Relaxed point defects in Ag2PO3F (C2/c)

Each is one defect in a periodic cell, named by the atoms that it adds and removes. Nearby atoms may have rearranged, and its site needn't be the most stable one. Unless it was free, the lattice is the bulk crystal's, which may come from another functional.

Ag in place of one O atom (Ag33F16O47P16, charge -1), loosely relaxed in r2SCAN:
112
Lattice="-9.3412 -5.4466 -0.4338 -9.3412 5.4466 -0.4338 -0.6446 0 -14.8084" pbc="T T T"
Ag -14.508 2.749 -15.415
F -16.113 -0.308 -15.248
F -11.381 -3.087 -15.143
F -11.338 2.329 -14.988
F -8.057 -2.616 -14.89
F -6.66 -0.33 -14.819
F -3.969 0.214 -14.846
Ag -0.735 -0.009 -14.476
O -13.125 -1.961 -13.845
P -16.413 0.121 -13.752
O -17.868 0.582 -13.779
P -11.716 -2.507 -13.702
O -13.164 3.328 -13.671
O -10.633 -1.469 -13.467
O -8.49 0.684 -13.54
O -15.425 1.232 -13.469
P -11.749 2.793 -13.528
P -7.055 0.212 -13.379
O -10.737 3.873 -13.175
O -6.037 1.309 -13.124
O -16.207 -1.125 -12.913
O -11.627 -3.698 -12.76
Ag -13.461 0.12 -12.772
O -11.638 1.562 -12.659
Ag -8.706 2.864 -12.595
Ag -8.71 -2.527 -12.422
O -6.911 -0.982 -12.446
Ag -4.06 0.155 -12.279
Ag -14.467 -2.641 -11.794
Ag -9.886 0.099 -11.574
Ag -9.84 -5.258 -11.502
Ag -5.251 -2.629 -11.297
Ag -15.683 0.15 -10.696
Ag -10.939 -2.447 -10.619
O -12.816 -0.955 -10.612
O -8.134 1.663 -10.505
Ag -11.097 2.934 -10.463
O -8.018 -3.64 -10.32
Ag -6.333 0.201 -10.302
O -3.54 -1.014 -10.184
O -13.673 1.35 -9.955
P -12.641 0.257 -9.709
O -9.059 3.884 -9.728
O -11.203 0.737 -9.614
O -9.035 -1.492 -9.451
O -4.399 1.275 -9.478
P -7.995 2.818 -9.535
O -1.907 0.746 -9.383
O -6.592 3.382 -9.433
P -7.895 -2.486 -9.332
O -6.501 -1.891 -9.278
P -3.322 0.219 -9.317
Ag -18.835 -0.015 -8.552
F -11.922 -2.497 -8.261
F -12.991 -0.229 -8.246
F -8.286 2.19 -8.111
F -15.684 0.257 -7.991
Ag -14.283 2.735 -8.019
F -8.053 -3.141 -7.901
F -3.493 -0.299 -7.83
Ag -9.81 -0.201 -7.619
Ag -5.207 2.686 -7.621
F -11.003 3.138 -7.597
F -6.392 0.352 -7.303
O -10.495 -3.9 -6.884
P -11.596 -2.903 -6.744
O -17.411 -0.828 -6.632
P -16.014 -0.257 -6.514
O -12.929 -3.471 -6.263
O -12.745 1.963 -6.331
O -14.955 -1.315 -6.232
P -11.338 2.501 -6.18
O -11.227 -1.585 -6.092
O -7.979 -0.882 -5.914
O -10.257 1.465 -5.947
P -6.6 -0.256 -5.848
O -5.455 -1.242 -5.694
O -15.849 0.984 -5.658
Ag -12.975 -0.213 -5.398
O -11.262 3.673 -5.21
Ag -8.282 2.513 -5.106
Ag -8.408 -3.001 -4.953
O -6.513 0.937 -4.91
Ag -3.543 -0.039 -4.679
Ag -0.634 0.186 -4.507
Ag -14.135 2.671 -4.358
Ag -14.059 -2.785 -4.302
Ag -9.346 -0.388 -4.055
Ag -10.759 -2.915 -3.617
Ag -15.315 0.005 -3.457
O -12.325 1.104 -3.277
Ag -10.608 2.794 -3.037
O -7.733 3.866 -2.94
Ag -5.843 -0.168 -2.785
Ag -8.76 -4.562 -2.626
O -13.402 -1.096 -2.6
P -12.253 -0.121 -2.387
O -8.675 1.586 -2.357
O -10.888 -0.78 -2.335
O -7.677 -1.483 -2.246
O -3.144 1.316 -2.196
O -3.785 -1.14 -2.064
P -7.606 2.628 -2.07
O -6.192 2.082 -1.974
O -5.882 -3.264 -1.896
P -7.378 -2.885 -1.699
P -2.88 -0.027 -1.553
O -1.436 -0.494 -1.426
F -12.481 0.415 -0.906
Ag -13.943 -2.726 -0.752
Ag -9.13 -0.2 -0.646
F -7.928 3.13 -0.589

P in place of one F atom (Ag32F15O48P17, charge +2), loosely relaxed in r2SCAN:
112
Lattice="-9.3412 -5.4466 -0.4338 -9.3412 5.4466 -0.4338 -0.6446 0 -14.8084" pbc="T T T"
F -16.247 -0.279 -15.216
Ag -10.066 0.024 -15.22
F -11.448 -3.063 -15.043
F -11.483 2.359 -15.014
Ag -5.355 2.699 -14.977
F -6.74 -0.47 -14.725
P -16.464 0.368 -13.787
O -13.152 -1.888 -13.718
P -11.74 -2.429 -13.616
O -8.445 0.859 -13.56
O -15.367 1.41 -13.647
P -11.74 3.02 -13.589
O -10.655 4.081 -13.468
O -8.53 -4.494 -13.421
O -10.666 -1.364 -13.441
P -7.063 0.275 -13.362
O -3.814 -1.892 -13.232
O -5.958 1.303 -13.197
Ag -13.399 0.338 -12.858
O -16.336 -0.78 -12.801
O -11.584 -3.588 -12.647
O -11.584 1.87 -12.603
Ag -8.689 3.029 -12.609
Ag -8.672 -2.362 -12.543
O -7.007 -0.827 -12.305
Ag -3.985 0.303 -12.342
Ag -14.507 -2.436 -11.8
Ag -9.895 0.291 -11.675
Ag -9.824 -5.26 -11.579
Ag -5.232 -2.444 -11.32
O -12.674 -0.864 -10.769
Ag -15.807 0.385 -10.717
Ag -10.898 -2.453 -10.604
O -8.102 1.841 -10.484
Ag -10.902 3.088 -10.534
Ag -6.186 0.44 -10.351
O -3.419 -0.918 -10.17
O -13.724 1.327 -9.991
P -12.641 0.286 -9.79
O -11.107 -4.633 -9.725
O -9.002 -1.252 -9.676
O -11.244 0.881 -9.598
O -8.989 4.056 -9.592
O -8.19 -3.637 -9.47
P -7.92 2.984 -9.498
O -4.25 1.369 -9.429
O -6.504 3.535 -9.44
O -6.483 -1.723 -9.264
P -3.193 0.29 -9.277
P -7.904 -2.206 -9.073
F -12.948 -0.357 -8.368
Ag -14.081 2.774 -8.189
Ag -14.319 -2.566 -8.137
Ag -9.943 -0.134 -8.097
F -8.137 2.289 -8.073
Ag -9.456 -5.104 -7.961
F -15.901 0.45 -7.889
F -3.366 -0.267 -7.796
F -11.425 -2.568 -7.633
F -10.977 2.989 -7.63
F -6.018 0.52 -7.353
P -8.654 -1.805 -7.009
O -17.544 -0.776 -6.516
P -16.136 -0.2 -6.456
O -12.722 1.763 -6.413
O -15.039 -1.226 -6.296
O -10.25 1.051 -6.286
P -11.283 2.201 -6.301
P -11.688 -3.119 -6.151
O -7.695 -0.777 -6.231
O -10.699 -4.277 -6.012
P -6.246 -0.17 -5.98
O -5.253 -1.271 -5.837
O -3.789 1.885 -5.737
O -16.023 0.989 -5.502
Ag -13.141 -0.349 -5.329
Ag -8.324 2.355 -5.27
Ag -8.684 -3.39 -5.178
O -11.375 -1.944 -5.239
O -11.012 3.195 -5.189
O -6.437 0.855 -4.924
Ag -3.218 -0.484 -4.838
Ag -14.103 2.458 -4.398
Ag -9.548 -0.229 -4.063
Ag -9.438 4.959 -4.048
Ag -4.832 2.588 -3.748
O -7.821 -1.881 -3.331
Ag -15.431 -0.267 -3.317
O -12.495 0.834 -3.292
O -7.637 3.427 -3.166
Ag -10.789 -3.036 -3.049
Ag -10.652 2.288 -2.998
Ag -5.942 -0.415 -2.781
O -3.111 0.806 -2.791
O -8.733 -4.06 -2.396
O -13.471 -1.336 -2.394
P -7.674 -2.968 -2.267
P -12.37 -0.296 -2.28
O -8.68 1.296 -2.258
O -10.964 -0.857 -2.185
O -10.832 4.57 -2.202
O -6.258 -3.485 -2.113
P -7.587 2.343 -2.094
O -3.97 -1.436 -1.998
O -6.205 1.768 -1.88
P -2.917 -0.353 -1.826
F -7.99 -2.26 -0.888
F -12.624 0.388 -0.873
F -7.944 3.101 -0.751
Ag -14.047 2.692 -0.662
Ag -9.354 -5.38 -0.445
F -3.172 0.266 -0.395

P in place of one F atom (Ag32F15O48P17, charge -2), loosely relaxed in r2SCAN:
112
Lattice="-9.3412 -5.4466 -0.4338 -9.3412 5.4466 -0.4338 -0.6446 0 -14.8084" pbc="T T T"
Ag -9.982 -5.369 -15.169
F -11.501 -3.041 -15.184
Ag -10.058 0.179 -15.209
F -11.486 2.52 -15.182
F -16.08 -0.469 -15.087
F -6.786 -0.163 -15.051
Ag -5.446 -2.582 -14.877
O -13.156 -1.852 -13.824
O -17.774 0.786 -13.829
P -11.756 -2.418 -13.733
P -16.365 0.247 -13.681
P -11.716 3.009 -13.681
O -13.148 3.493 -13.671
O -10.678 -1.355 -13.601
O -15.279 1.293 -13.585
P -7.007 0.304 -13.532
O -8.43 0.826 -13.508
O -10.679 4.095 -13.465
O -5.953 1.38 -13.31
Ag -13.278 0.33 -12.858
O -11.583 -3.574 -12.777
O -6.762 -0.963 -12.756
O -11.458 1.77 -12.842
Ag -8.798 -2.291 -12.732
O -16.256 -0.866 -12.657
Ag -8.781 3.085 -12.562
Ag -3.982 0.31 -12.416
Ag -14.488 -2.292 -11.768
Ag -9.733 0.15 -11.549
Ag -5.203 -2.55 -11.252
Ag -9.357 -5.088 -11.16
O -7.895 -3.076 -10.852
O -12.629 -1.092 -10.756
Ag -10.811 -2.562 -10.57
Ag -6.152 0.619 -10.593
O -8.097 1.843 -10.617
Ag -11.124 2.969 -10.603
O -3.409 -0.849 -10.356
O -13.728 1.116 -10.175
Ag -16.088 0.4 -9.977
P -12.604 0.154 -9.883
O -9.092 -1.211 -9.661
O -11.237 0.79 -9.749
P -7.828 -2.114 -9.63
O -6.525 -1.326 -9.634
O -4.245 1.394 -9.486
P -8.024 2.864 -9.496
O -9.196 3.823 -9.545
P -3.257 0.253 -9.323
O -6.647 3.471 -9.329
O -1.828 0.729 -9.166
F -12.887 -0.415 -8.414
F -8.248 2.046 -8.154
Ag -9.245 -5.159 -8.113
Ag -14.312 -2.716 -8.064
P -7.719 -3.363 -7.915
F -3.62 -0.426 -7.944
Ag -9.771 -0.124 -7.798
Ag -14.766 2.398 -7.757
F -11.247 3.079 -7.659
F -11.007 -2.512 -7.584
F -15.388 -0.25 -7.507
F -6.281 0.496 -7.182
O -12.975 1.859 -6.408
P -11.56 2.394 -6.276
P -11.42 -3.155 -6.189
P -15.949 -0.649 -6.077
O -10.52 1.3 -6.115
O -8.147 -0.558 -5.982
O -3.497 1.816 -5.99
O -10.44 -4.271 -5.919
O -8.033 4.366 -5.896
P -6.716 -0.098 -5.786
O -14.954 -1.741 -5.746
Ag -8.034 -3.034 -5.498
O -5.696 -1.188 -5.511
Ag -12.95 -0.355 -5.461
O -11.314 -1.988 -5.211
O -15.816 0.595 -5.215
O -11.417 3.493 -5.24
Ag -8.598 2.284 -5.148
Ag -3.632 -0.259 -4.923
O -6.635 1.051 -4.796
Ag -14.24 2.54 -4.313
Ag -9.49 5.311 -4.186
Ag -9.497 -0.297 -4.132
Ag -4.726 2.339 -3.723
O -12.484 0.953 -3.334
Ag -10.538 -2.987 -3.169
O -7.676 -1.988 -3.225
Ag -10.67 2.487 -3.168
Ag -15.34 -0.329 -3.039
O -7.877 3.735 -2.92
Ag -6.008 -0.231 -2.823
O -3.107 1.026 -2.64
O -13.297 -1.289 -2.463
P -12.27 -0.182 -2.351
O -10.84 -0.682 -2.283
O -8.677 -4.065 -2.185
O -8.773 1.469 -2.229
P -7.603 -3 -2.096
O -4.01 -1.276 -2.015
P -7.721 2.547 -2.003
O -6.317 2.009 -1.869
O -6.204 -3.513 -1.822
O -1.511 -0.757 -1.831
P -2.928 -0.232 -1.812
F -12.536 0.468 -0.926
F -7.969 -2.178 -0.78
Ag -13.984 -2.725 -0.726
F -8.051 3.119 -0.55
F -3.148 0.262 -0.313

P in place of one F atom (Ag32F15O48P17, charge +1, atomic moments summing to 0.8 μB), loosely relaxed in r2SCAN:
112
Lattice="-9.3412 -5.4466 -0.4338 -9.3412 5.4466 -0.4338 -0.6446 0 -14.8084" pbc="T T T"
Ag -14.64 -2.703 -15.431
F -16.258 -0.233 -15.283
Ag -10.061 0.024 -15.186
F -11.354 -3.026 -14.995
F -11.46 2.401 -15
F -6.678 -0.391 -14.804
P -16.442 0.387 -13.837
O -13.075 -1.871 -13.683
O -15.328 1.407 -13.696
P -11.659 -2.404 -13.562
O -8.378 0.893 -13.588
P -11.72 3.04 -13.566
O -8.499 -4.456 -13.43
O -10.592 -1.338 -13.371
P -6.991 0.318 -13.418
O -10.636 4.098 -13.427
O -5.893 1.359 -13.254
O -3.792 -1.867 -13.209
O -16.305 -0.79 -12.886
Ag -13.382 0.339 -12.875
O -11.519 -3.568 -12.598
O -11.573 1.874 -12.599
Ag -8.664 3.034 -12.612
Ag -8.603 -2.386 -12.359
O -6.893 -0.799 -12.39
Ag -3.931 0.34 -12.333
Ag -14.478 -2.484 -11.817
Ag -9.767 -5.235 -11.551
Ag -9.846 0.379 -11.644
Ag -5.211 -2.449 -11.329
O -12.694 -0.868 -10.771
Ag -15.831 0.312 -10.781
Ag -10.949 -2.408 -10.453
O -8.076 1.801 -10.492
Ag -10.871 3.063 -10.491
Ag -6.169 0.37 -10.36
O -3.363 -0.935 -10.186
O -8.837 -1.381 -10.047
O -13.797 1.312 -10.04
P -12.713 0.287 -9.797
O -11.085 -4.637 -9.712
O -8.956 4.018 -9.59
O -8.12 -3.739 -9.472
O -11.341 0.896 -9.533
P -7.892 2.941 -9.502
O -6.472 3.487 -9.472
O -4.234 1.329 -9.43
O -6.429 -1.805 -9.286
P -3.163 0.263 -9.275
P -7.882 -2.259 -9.199
F -13.08 -0.37 -8.388
Ag -14.172 2.71 -8.154
Ag -14.322 -2.618 -8.128
Ag -10.202 -0.311 -8.074
F -8.09 2.256 -8.079
Ag -9.399 -5.048 -7.935
F -3.34 -0.31 -7.804
F -15.815 0.378 -7.813
F -11.585 -2.716 -7.617
F -10.983 3.013 -7.546
F -5.869 0.497 -7.325
P -8.666 -1.877 -7.168
O -7.844 -0.576 -6.568
P -16.112 -0.306 -6.408
O -12.779 1.761 -6.423
O -15.041 -1.365 -6.253
P -11.356 2.245 -6.222
P -11.713 -3.256 -6.111
O -10.316 1.126 -6.115
O -8.189 4.611 -6.099
O -10.689 -4.373 -6.013
P -6.407 -0.204 -6.042
O -5.553 -1.41 -5.811
O -3.809 1.722 -5.613
Ag -13.085 -0.385 -5.376
O -15.985 0.836 -5.405
O -11.401 -2.04 -5.252
Ag -8.49 -3.272 -5.239
Ag -8.401 2.374 -5.226
O -11.224 3.287 -5.123
O -6.595 0.797 -4.957
Ag -3.504 -0.509 -4.788
Ag -14.133 2.432 -4.389
Ag -9.578 5.106 -4.173
Ag -9.554 -0.173 -4.111
Ag -4.91 2.587 -3.75
O -7.809 -1.829 -3.306
Ag -15.421 -0.278 -3.278
O -12.49 0.849 -3.304
Ag -10.682 -3.032 -3.128
O -7.746 3.49 -3.134
Ag -10.66 2.363 -2.999
Ag -5.907 -0.345 -2.841
O -3.118 0.899 -2.725
O -8.7 -4.019 -2.366
O -13.452 -1.312 -2.385
P -12.34 -0.28 -2.296
P -7.654 -2.919 -2.245
O -10.937 -0.846 -2.227
O -8.734 1.342 -2.199
O -6.235 -3.431 -2.097
P -7.648 2.401 -2.074
O -3.961 -1.359 -1.968
O -6.254 1.837 -1.902
O -1.48 -0.802 -1.76
P -2.905 -0.276 -1.791
F -7.962 -2.207 -0.866
F -12.563 0.407 -0.881
F -7.963 3.15 -0.712
Ag -9.345 -5.358 -0.436
F -3.141 0.31 -0.339
Ag -4.676 -2.708 -0.232

P in place of one F atom (Ag32F15O48P17, charge -1, atomic moments summing to 0.7 μB), relaxed in r2SCAN:
112
Lattice="-9.3412 -5.4466 -0.4338 -9.3412 5.4466 -0.4338 -0.6446 0 -14.8084" pbc="T T T"
Ag -10.028 0.155 -15.191
F -11.479 -3.069 -15.083
F -16.05 -0.465 -15.06
F -11.45 2.513 -15.136
F -6.815 -0.178 -14.963
Ag -5.445 -2.597 -14.93
O -17.781 0.85 -13.931
O -13.154 -1.826 -13.782
P -11.767 -2.417 -13.655
P -16.377 0.319 -13.709
P -11.705 3.056 -13.664
O -13.129 3.561 -13.684
O -15.293 1.37 -13.619
O -10.671 -1.375 -13.504
P -7.062 0.355 -13.475
O -8.495 0.854 -13.494
O -10.647 4.133 -13.476
O -6.032 1.461 -13.288
Ag -13.289 0.359 -12.84
O -11.487 1.842 -12.776
O -11.657 -3.569 -12.679
Ag -8.776 -2.285 -12.67
O -6.813 -0.858 -12.616
O -16.295 -0.736 -12.619
Ag -8.705 3.099 -12.581
Ag -4.095 0.337 -12.407
Ag -14.558 -2.356 -11.791
Ag -9.847 -5.115 -11.64
Ag -9.81 0.165 -11.526
Ag -5.129 -2.554 -11.282
O -7.851 -3.155 -10.827
O -12.773 -1.021 -10.728
O -8.148 1.777 -10.609
Ag -11.167 2.97 -10.596
Ag -10.87 -2.403 -10.5
Ag -6.181 0.575 -10.453
O -3.435 -0.803 -10.33
Ag -16.123 0.368 -10.302
O -13.816 1.182 -9.979
P -12.693 0.183 -9.8
O -11.304 0.785 -9.717
P -7.778 -2.184 -9.618
O -6.447 -1.448 -9.577
O -9.015 -1.261 -9.627
O -9.244 3.784 -9.588
P -8.061 2.837 -9.524
O -4.242 1.431 -9.426
O -6.696 3.471 -9.405
P -3.227 0.308 -9.322
O -1.789 0.804 -9.283
Ag -18.558 0.219 -8.782
F -12.902 -0.441 -8.343
F -8.26 2.054 -8.157
Ag -14.183 -2.807 -7.998
P -7.727 -3.502 -7.942
F -3.469 -0.341 -7.907
Ag -9.78 -0.095 -7.815
F -15.467 -0.295 -7.687
Ag -14.799 2.373 -7.698
F -11.293 3.035 -7.672
F -10.861 -2.514 -7.487
F -6.284 0.462 -7.231
O -12.996 1.859 -6.35
P -11.57 2.38 -6.268
O -12.627 -3.618 -6.225
P -15.968 -0.738 -6.248
O -10.534 1.282 -6.117
P -11.25 -3.026 -6.026
O -14.959 -1.842 -5.976
O -8.1 -0.69 -6.043
O -8.062 4.292 -6.008
P -6.693 -0.161 -5.837
O -10.174 -4.013 -5.639
O -5.624 -1.21 -5.578
Ag -7.923 -3.087 -5.531
Ag -13.053 -0.343 -5.38
O -15.786 0.479 -5.356
O -11.394 3.497 -5.255
O -11.242 -1.762 -5.175
Ag -8.589 2.224 -5.19
Ag -3.612 -0.255 -4.887
O -6.65 0.981 -4.838
Ag -14.182 2.553 -4.276
Ag -9.478 5.128 -4.172
Ag -9.457 -0.292 -4.103
Ag -4.755 2.419 -3.773
O -7.689 -1.993 -3.293
O -12.422 0.964 -3.276
Ag -15.248 -0.345 -3.176
Ag -10.623 2.489 -3.169
Ag -10.674 -2.942 -3.008
O -7.811 3.732 -2.933
Ag -6.038 -0.252 -2.828
O -3.153 1.003 -2.651
O -13.268 -1.268 -2.416
O -8.706 -4.076 -2.288
P -12.241 -0.161 -2.276
O -8.722 1.46 -2.258
P -7.621 -3.025 -2.179
O -10.818 -0.672 -2.158
O -4.066 -1.274 -1.968
P -7.664 2.53 -2.03
O -6.223 -3.555 -1.928
O -6.259 1.983 -1.911
O -1.566 -0.779 -1.792
P -2.975 -0.232 -1.788
F -7.968 -2.215 -0.851
Ag -18.631 0.018 -0.919
F -12.551 0.5 -0.866
Ag -13.964 -2.721 -0.72
F -7.979 3.091 -0.568
F -3.192 0.303 -0.304

P in place of one O atom (Ag32F16O47P17, charge +1), loosely relaxed in r2SCAN:
112
Lattice="-9.3412 -5.4466 -0.4338 -9.3412 5.4466 -0.4338 -0.6446 0 -14.8084" pbc="T T T"
Ag -14.657 -2.684 -15.439
F -11.429 -3.021 -15.156
F -16.179 -0.357 -15.21
F -8.405 -2.507 -15.075
Ag -5.269 -2.674 -14.975
F -11.455 2.22 -15.021
F -6.763 -0.371 -14.768
Ag -0.732 -0.008 -14.733
O -13.176 -1.883 -13.866
P -16.43 0.244 -13.755
O -17.869 0.732 -13.797
O -13.147 3.487 -13.773
P -11.757 -2.409 -13.719
O -15.391 1.348 -13.64
P -11.74 2.931 -13.627
O -10.693 -1.338 -13.533
O -10.667 4.006 -13.51
O -8.48 0.786 -13.444
P -7.075 0.223 -13.326
O -5.995 1.27 -13.114
O -11.622 -3.568 -12.75
O -16.212 -0.926 -12.816
Ag -13.411 0.284 -12.839
O -11.612 1.834 -12.594
Ag -8.706 2.994 -12.547
Ag -8.805 -2.463 -12.426
O -6.968 -0.971 -12.391
Ag -4.018 0.254 -12.351
Ag -14.471 -2.582 -11.782
Ag -9.858 -5.275 -11.518
Ag -9.827 0.166 -11.54
Ag -5.192 -2.537 -11.331
O -12.717 -0.89 -10.784
Ag -15.667 0.307 -10.687
Ag -10.975 -2.44 -10.532
Ag -10.909 3 -10.511
O -8.048 1.832 -10.448
O -8.116 -3.614 -10.341
O -3.386 -0.932 -10.295
Ag -6.313 0.263 -10.276
O -13.659 1.32 -9.949
P -12.592 0.252 -9.787
O -8.941 4.06 -9.65
O -11.18 0.787 -9.641
O -9.005 -1.382 -9.538
P -7.875 2.987 -9.481
P -7.922 -2.441 -9.393
O -6.502 -1.912 -9.36
O -4.351 1.265 -9.436
O -6.459 3.525 -9.388
P -3.253 0.225 -9.316
O -1.851 0.803 -9.251
F -12.909 -0.416 -8.379
Ag -18.814 0.054 -8.393
Ag -14.257 2.714 -8.117
F -8.147 2.368 -8.044
F -8.143 -3.042 -7.939
F -3.477 -0.437 -7.888
Ag -9.672 -0.012 -7.808
F -15.641 0.357 -7.808
F -11.173 -2.391 -7.717
F -10.878 3.137 -7.67
Ag -5.05 2.673 -7.628
F -6.731 0.148 -7.347
O -17.309 -0.776 -6.424
P -15.887 -0.249 -6.361
O -12.639 1.959 -6.433
P -11.429 -3.118 -6.334
P -11.234 2.494 -6.27
O -10.365 -4.184 -6.234
O -14.825 -1.316 -6.188
O -10.173 1.416 -6.058
O -3.513 1.811 -5.983
P -6.767 -0.425 -5.874
O -5.608 -1.404 -5.807
O -8.135 -1.071 -5.741
Ag -12.725 -0.238 -5.646
O -15.7 0.938 -5.423
O -11.277 -2.012 -5.292
O -11.125 3.637 -5.269
Ag -8.238 2.462 -5.16
Ag -3.62 -0.316 -5.007
O -6.582 0.806 -4.996
Ag -8.246 -3.153 -4.748
Ag -14.067 2.644 -4.432
Ag -9.588 5.261 -4.336
Ag -9.57 -0.211 -4.083
Ag -4.763 2.546 -3.955
O -12.495 1.116 -3.376
Ag -10.58 -3.031 -3.301
Ag -15.88 -0.018 -3.066
Ag -10.541 2.368 -3.104
Ag -5.784 -0.083 -2.98
O -7.617 3.524 -3.039
O -13.77 -1.022 -2.857
O -3.038 0.885 -2.768
P -12.549 -0.16 -2.552
O -7.679 -1.402 -2.455
O -11.222 -0.895 -2.484
P -8.755 -4.357 -2.372
O -8.619 1.373 -2.197
O -10.932 4.479 -2.197
O -4.102 -1.277 -1.968
P -7.551 2.43 -1.973
O -6.081 -3.376 -1.853
P -7.475 -2.731 -1.803
P -2.943 -0.301 -1.817
O -6.152 1.921 -1.731
F -12.789 0.336 -1.062
F -7.968 3.137 -0.619
Ag -9.314 -0.052 -0.503
F -3.144 0.337 -0.375

P in place of one O atom (Ag32F16O47P17, charge -1), loosely relaxed in r2SCAN:
112
Lattice="-9.3412 -5.4466 -0.4338 -9.3412 5.4466 -0.4338 -0.6446 0 -14.8084" pbc="T T T"
F -16.049 -0.464 -15.512
Ag -14.603 -2.723 -15.443
Ag -10.04 -0.005 -15.19
F -11.415 -2.994 -15.113
F -11.54 2.415 -15.013
F -6.7 -0.427 -14.867
O -17.779 0.613 -14.129
P -16.36 0.097 -14.049
O -15.311 1.185 -13.866
O -13.056 -1.88 -13.681
O -8.431 0.882 -13.713
P -11.666 -2.495 -13.612
O -13.253 3.458 -13.6
P -7.066 0.283 -13.486
P -11.82 2.957 -13.539
O -10.54 -1.506 -13.368
O -10.792 4.06 -13.359
O -5.941 1.281 -13.275
O -16.163 -1.094 -13.135
O -11.598 -3.756 -12.783
Ag -13.382 0.241 -12.785
Ag -8.765 3.004 -12.69
O -11.6 1.76 -12.636
O -7.059 -0.843 -12.463
Ag -8.589 -2.76 -12.315
Ag -4.08 0.234 -12.217
Ag -14.44 -2.518 -11.773
Ag -9.954 -5.371 -11.622
Ag -5.59 -2.697 -11.606
Ag -9.655 -0.189 -11.444
Ag -15.804 0.247 -10.837
O -8.2 1.753 -10.673
O -12.469 -1.527 -10.451
Ag -10.631 -2.816 -10.361
Ag -6.314 0.332 -10.423
Ag -11.242 2.773 -10.413
O -13.587 0.747 -10.284
O -3.197 -0.743 -10.165
P -8.414 -3.865 -10.119
P -12.492 -0.179 -9.767
O -9.208 3.868 -9.754
P -8.066 2.882 -9.666
O -11.146 0.508 -9.633
O -6.666 3.468 -9.592
O -6.071 -2.03 -9.383
O -8.34 -0.883 -9.334
O -4.562 1.205 -9.299
P -7.577 -2.174 -9.157
P -3.414 0.238 -9.022
O -2.188 0.903 -8.491
Ag -13.941 2.368 -8.427
F -12.939 -0.477 -8.264
F -8.232 2.202 -8.233
Ag -9.33 -5.11 -8.138
F -15.721 0.434 -7.864
F -3.931 -0.643 -7.794
Ag -9.669 0.074 -7.691
F -7.668 -2.542 -7.605
Ag -5.144 2.684 -7.608
F -11.097 3.225 -7.588
F -10.992 -2.198 -7.519
F -6.473 0.242 -7.278
O -17.514 -0.752 -6.671
P -16.104 -0.231 -6.471
O -12.865 1.945 -6.455
O -12.76 -3.444 -6.313
O -15.043 -1.304 -6.285
P -11.481 2.533 -6.216
P -11.351 -2.911 -6.144
O -10.27 -3.963 -5.977
O -10.408 1.485 -5.989
O -8.2 -0.612 -5.767
P -6.759 -0.122 -5.765
O -15.999 0.891 -5.455
O -5.737 -1.184 -5.418
Ag -13.08 -0.27 -5.415
Ag -8.482 2.55 -5.177
O -11.451 3.638 -5.18
O -11.271 -1.778 -5.126
Ag -8.326 -2.882 -5.018
Ag -3.69 -0.118 -4.967
O -6.573 1.188 -5.014
Ag -14.225 2.534 -4.39
Ag -9.554 5.326 -4.244
Ag -9.511 -0.098 -3.973
Ag -4.838 2.573 -3.899
Ag -15.305 -0.265 -3.379
O -12.463 0.895 -3.315
Ag -10.572 -2.935 -3.089
Ag -10.713 2.49 -3.1
O -7.785 3.683 -3.082
O -7.708 -1.688 -2.836
Ag -5.956 -0.144 -2.789
O -3.101 1.039 -2.708
O -13.318 -1.354 -2.499
O -8.651 -3.972 -2.263
P -12.306 -0.239 -2.314
O -8.762 1.498 -2.225
O -3.957 -1.269 -2.067
O -10.874 -0.709 -2.135
P -7.684 2.555 -2.067
O -6.16 -3.517 -1.986
P -7.565 -2.943 -1.996
O -6.282 2.011 -1.892
O -1.477 -0.715 -1.837
P -2.908 -0.195 -1.85
F -12.665 0.402 -0.909
Ag -13.959 2.744 -0.715
F -8.032 3.235 -0.674
F -7.815 -2.463 -0.504
F -3.143 0.299 -0.355
Ag -0.101 0.041 -0.01
